Relaxed structures: Fd-3m TiW(111) [bcc (111)] on P63/mmc BN(0001)

1 cell of TiW(111) on 3 of BN(0001), with [1-10] along [1-100]; the film is strained by −3.3% and −3.3% in the plane and +3.7% along its normal. The learned potential PET-MAD placed the film on the substrate, for up to three pairs of terminations. DFT then relaxed up to 6 Å on each side of the interface, with the rest of the substrate held and the rest of the film rigid, and the same atoms of each slab alone.

The interface (18 B, 18 N, 8 Ti and 8 W atoms), relaxed in r2SCAN+rVV10:
52
Lattice="0 4.3341 0 -3.7534 -2.1671 0 0 0 48" pbc="T T F"
N -3.737 0.723 7.35
N -1.235 0.723 7.35
N -2.486 2.89 7.35
B -3.737 -0.722 7.35
B -2.486 1.445 7.35
B -1.234 3.612 7.35
B -1.261 0.713 10.673
N -2.512 1.436 10.673
N -0.01 1.436 10.673
B -2.512 2.88 10.673
B -0.01 2.88 10.673
N -1.261 3.603 10.673
N -2.502 -1.445 14.042
B -1.251 -0.722 14.042
N -1.251 0.722 14.042
B -2.502 1.445 14.042
B 0 1.445 14.042
N 0 2.889 14.042
B -2.502 -1.445 17.277
N -1.251 -0.722 17.277
B -1.251 0.722 17.277
N -2.502 1.445 17.277
N 0 1.445 17.277
B 0 2.889 17.277
N -1.257 0.713 20.565
B -2.508 1.435 20.566
B -0.006 1.435 20.57
N -2.507 2.88 20.567
N -0.006 2.88 20.567
B -1.257 3.603 20.561
N -0.015 1.381 23.731
N -2.517 1.381 23.821
B -1.262 0.672 23.874
B -2.531 2.821 23.875
B -0.004 2.815 23.873
N -1.265 3.547 24.031
Ti -1.256 3.53 26.55
W -0.011 1.352 27.599
W -2.523 1.335 28.341
Ti -1.271 3.503 29.331
Ti -0.011 1.351 30.319
W -2.519 1.34 31.256
W -1.27 3.505 32.196
Ti -0.017 1.338 33.149
Ti -2.52 1.338 34.097
W -1.27 3.506 35.05
W -0.019 1.337 35.979
Ti -2.52 1.337 36.918
Ti -1.268 3.504 37.886
W -0.016 1.333 38.9
W -2.517 1.329 39.638
Ti -1.266 3.501 40.68

The strained slab of Fd-3m TiW(111) [bcc (111)] alone (8 Ti and 8 W atoms), relaxed in r2SCAN+rVV10:
16
Lattice="0 4.3341 0 -3.7534 -2.1671 0 0 0 28" pbc="T T F"
Ti -1.252 3.536 6.93
W -0.008 1.357 7.98
W -2.52 1.338 8.713
Ti -1.269 3.505 9.707
Ti -0.009 1.355 10.695
W -2.517 1.345 11.634
W -1.266 3.512 12.574
Ti -0.014 1.344 13.527
Ti -2.517 1.345 14.476
W -1.266 3.512 15.428
W -0.016 1.343 16.357
Ti -2.517 1.343 17.296
Ti -1.265 3.511 18.264
W -0.013 1.339 19.278
W -2.514 1.335 20.016
Ti -1.262 3.507 21.058

The interface (18 B, 18 N, 8 Ti and 8 W atoms), relaxed in r2SCAN+rVV10:
52
Lattice="0 4.3341 0 -3.7534 -2.1671 0 0 0 46.08" pbc="T T F"
B -3.737 -0.722 6.538
N -3.737 0.723 6.538
N -1.235 0.723 6.538
B -2.486 1.445 6.538
N -2.486 2.89 6.538
B -1.234 3.612 6.538
B -1.261 0.713 9.861
N -2.512 1.436 9.861
N -0.01 1.436 9.861
B -2.512 2.88 9.861
B -0.01 2.88 9.861
N -1.261 3.603 9.861
N -2.502 -1.445 13.23
B -1.251 -0.722 13.23
N -1.251 0.722 13.23
B -2.502 1.445 13.23
B 0 1.445 13.23
N 0 2.889 13.23
B -2.502 -1.445 16.466
N -1.251 -0.722 16.466
B -1.251 0.722 16.466
N -2.502 1.445 16.466
N 0 1.445 16.466
B 0 2.889 16.466
B -3.746 -0.76 19.767
N -3.746 0.684 19.766
N -1.244 0.684 19.766
B -2.495 1.407 19.76
N -2.495 2.851 19.765
B -1.244 3.574 19.769
N -1.237 3.543 22.942
N -3.739 -0.791 22.994
B -1.224 0.644 23.074
B -2.486 2.836 23.077
B 0 2.814 23.076
N -2.488 1.376 23.239
W -2.506 1.361 25.773
W -1.265 3.509 26.545
Ti -0.023 1.325 27.321
Ti -2.519 1.335 28.463
W -1.263 3.51 29.355
W -0.019 1.331 30.259
Ti -2.514 1.342 31.251
Ti -1.264 3.51 32.2
W -0.013 1.343 33.153
W -2.515 1.342 34.094
Ti -1.263 3.508 35.022
Ti -0.015 1.341 35.978
W -2.518 1.34 36.933
W -1.264 3.505 37.916
Ti -0.014 1.335 38.712
Ti -2.522 1.337 39.614

The strained slab of Fd-3m TiW(111) [bcc (111)] alone (8 Ti and 8 W atoms), relaxed in r2SCAN+rVV10:
16
Lattice="0 4.3341 0 -3.7534 -2.1671 0 0 0 26.88" pbc="T T F"
W -2.507 1.348 6.557
W -1.263 3.503 7.312
Ti -0.021 1.319 8.043
Ti -2.518 1.329 9.142
W -1.262 3.505 10.069
W -0.016 1.33 10.977
Ti -2.512 1.34 11.952
Ti -1.261 3.507 12.9
W -0.011 1.34 13.853
W -2.513 1.34 14.794
Ti -1.261 3.506 15.722
Ti -0.013 1.339 16.678
W -2.516 1.338 17.634
W -1.262 3.503 18.617
Ti -0.012 1.333 19.413
Ti -2.52 1.335 20.314

The interface (18 B, 18 N, 8 Ti and 8 W atoms), relaxed in r2SCAN+rVV10:
52
Lattice="0 4.3341 0 -3.7534 -2.1671 0 0 0 46.08" pbc="T T F"
B -3.737 -0.722 6.864
N -3.737 0.723 6.864
N -1.235 0.723 6.864
B -2.486 1.445 6.864
N -2.486 2.89 6.864
B -1.234 3.612 6.864
B -1.261 0.713 10.187
N -2.512 1.436 10.187
N -0.01 1.436 10.187
B -2.512 2.88 10.187
B -0.01 2.88 10.187
N -1.261 3.603 10.187
N -2.502 -1.445 13.556
B -1.251 -0.722 13.556
N -1.251 0.722 13.556
B -2.502 1.445 13.556
B 0 1.445 13.556
N 0 2.889 13.556
B -2.502 -1.445 16.792
N -1.251 -0.722 16.792
B -1.251 0.722 16.792
N -2.502 1.445 16.792
N 0 1.445 16.792
B 0 2.889 16.792
N -2.52 -1.432 20.066
B -1.268 -0.711 20.069
N -1.267 0.733 20.066
B -2.518 1.457 20.069
B -0.018 1.458 20.069
N -0.016 2.902 20.066
B -2.539 -1.417 23.325
N -1.278 -0.72 23.303
B -1.279 0.731 23.337
N -2.513 1.476 23.302
N -0.042 1.474 23.3
B -0.015 2.915 23.338
Ti -1.288 2.178 25.341
Ti -0.055 0.009 26.306
W -2.556 0.021 27.194
W -1.305 2.184 28.126
Ti -0.056 0.013 29.088
Ti -2.547 0.025 30.04
W -1.295 2.196 30.98
W -0.043 0.029 31.921
Ti -2.545 0.029 32.874
Ti -1.294 2.196 33.823
W -0.045 0.028 34.763
W -2.548 0.026 35.697
Ti -1.295 2.193 36.626
Ti -0.042 0.024 37.715
W -2.544 0.021 38.454
W -1.295 2.188 39.208

The strained slab of Fd-3m TiW(111) [bcc (111)] alone (8 Ti and 8 W atoms), relaxed in r2SCAN+rVV10:
16
Lattice="0 4.3341 0 -3.7534 -2.1671 0 0 0 26.88" pbc="T T F"
Ti -1.31 2.213 6.536
Ti -0.097 -0.025 7.464
W -2.601 -0.028 8.275
W -1.344 2.15 9.233
Ti -0.101 -0.032 10.192
Ti -2.593 -0.014 11.127
W -1.331 2.172 12.087
W -0.08 0.004 13.029
Ti -2.581 0.004 13.981
Ti -1.33 2.172 14.93
W -0.081 0.003 15.87
W -2.584 0.001 16.805
Ti -1.331 2.169 17.734
Ti -0.078 -0.001 18.822
W -2.581 -0.004 19.561
W -1.332 2.163 20.315
